Relaxed structures: Rb2ZnGeSe4

In Rb2ZnGeSe4, every Rb atom was replaced by K or Cs. Each began in the structure of Rb2ZnGeSe4, and the atoms and the lattice relaxed within its symmetry.

Rb2ZnGeSe4 (P4/nbm), relaxed in PBEsol (VASP):
{"group": "P4/nbm", "origin": 2, "cell": {"a": 8.159, "c": 6.601}, "sites": [["Ge", "2d", 0.25, 0.75, 0.5], ["Rb", "2a", 0.25, 0.25, 0], ["Rb", "2b", 0.25, 0.25, 0.5], ["Se", "8m", 0.0938, 0.5938, 0.7389], ["Zn", "2c", 0.25, 0.75, 0]]}

K2ZnGeSe4 (P4/nbm), relaxed in PBEsol (VASP):
{"group": "P4/nbm", "origin": 2, "cell": {"a": 7.915, "c": 6.518}, "sites": [["Ge", "2d", 0.25, 0.75, 0.5], ["K", "2a", 0.25, 0.25, 0], ["K", "2b", 0.25, 0.25, 0.5], ["Se", "8m", 0.0877, 0.5877, 0.7395], ["Zn", "2c", 0.25, 0.75, 0]]}

K2ZnGeSe4 (P4/nbm), relaxed in r2SCAN (VASP):
{"group": "P4/nbm", "origin": 2, "cell": {"a": 8.03, "c": 6.555}, "sites": [["Ge", "2d", 0.25, 0.75, 0.5], ["K", "2a", 0.25, 0.25, 0], ["K", "2b", 0.25, 0.25, 0.5], ["Se", "8m", 0.0907, 0.5907, 0.7384], ["Zn", "2c", 0.25, 0.75, 0]]}

Cs2ZnGeSe4 (P4/nbm), relaxed in PBEsol (VASP):
{"group": "P4/nbm", "origin": 2, "cell": {"a": 8.445, "c": 6.762}, "sites": [["Cs", "2a", 0.25, 0.25, 0], ["Cs", "2b", 0.25, 0.25, 0.5], ["Ge", "2d", 0.25, 0.75, 0.5], ["Se", "8m", 0.101, 0.601, 0.7382], ["Zn", "2c", 0.25, 0.75, 0]]}

Cs2ZnGeSe4 (P4/nbm), relaxed in r2SCAN (VASP):
{"group": "P4/nbm", "origin": 2, "cell": {"a": 8.616, "c": 6.82}, "sites": [["Cs", "2a", 0.25, 0.25, 0], ["Cs", "2b", 0.25, 0.25, 0.5], ["Ge", "2d", 0.25, 0.75, 0.5], ["Se", "8m", 0.1042, 0.6042, 0.7366], ["Zn", "2c", 0.25, 0.75, 0]]}

K2ZnGeSe4 (P4/nbm), held on the lattice of Rb2ZnGeSe4, relaxed in HSE06 (VASP):
{"group": "P4/nbm", "origin": 2, "cell": {"a": 8.361, "c": 6.667}, "sites": [["Ge", "2d", 0.25, 0.75, 0.5], ["K", "2a", 0.25, 0.25, 0], ["K", "2b", 0.25, 0.25, 0.5], ["Se", "8m", 0.0975, 0.5975, 0.735], ["Zn", "2c", 0.25, 0.75, 0]]}

K2ZnGeSe4 (P4/nbm), held on the lattice of Rb2ZnGeSe4, relaxed in PBEsol (VASP):
{"group": "P4/nbm", "origin": 2, "cell": {"a": 8.159, "c": 6.601}, "sites": [["Ge", "2d", 0.25, 0.75, 0.5], ["K", "2a", 0.25, 0.25, 0], ["K", "2b", 0.25, 0.25, 0.5], ["Se", "8m", 0.0928, 0.5928, 0.7383], ["Zn", "2c", 0.25, 0.75, 0]]}

K2ZnGeSe4 (P4/nbm), held on the lattice of Rb2ZnGeSe4, relaxed in r2SCAN (VASP):
{"group": "P4/nbm", "origin": 2, "cell": {"a": 8.291, "c": 6.639}, "sites": [["Ge", "2d", 0.25, 0.75, 0.5], ["K", "2a", 0.25, 0.25, 0], ["K", "2b", 0.25, 0.25, 0.5], ["Se", "8m", 0.0956, 0.5956, 0.7371], ["Zn", "2c", 0.25, 0.75, 0]]}
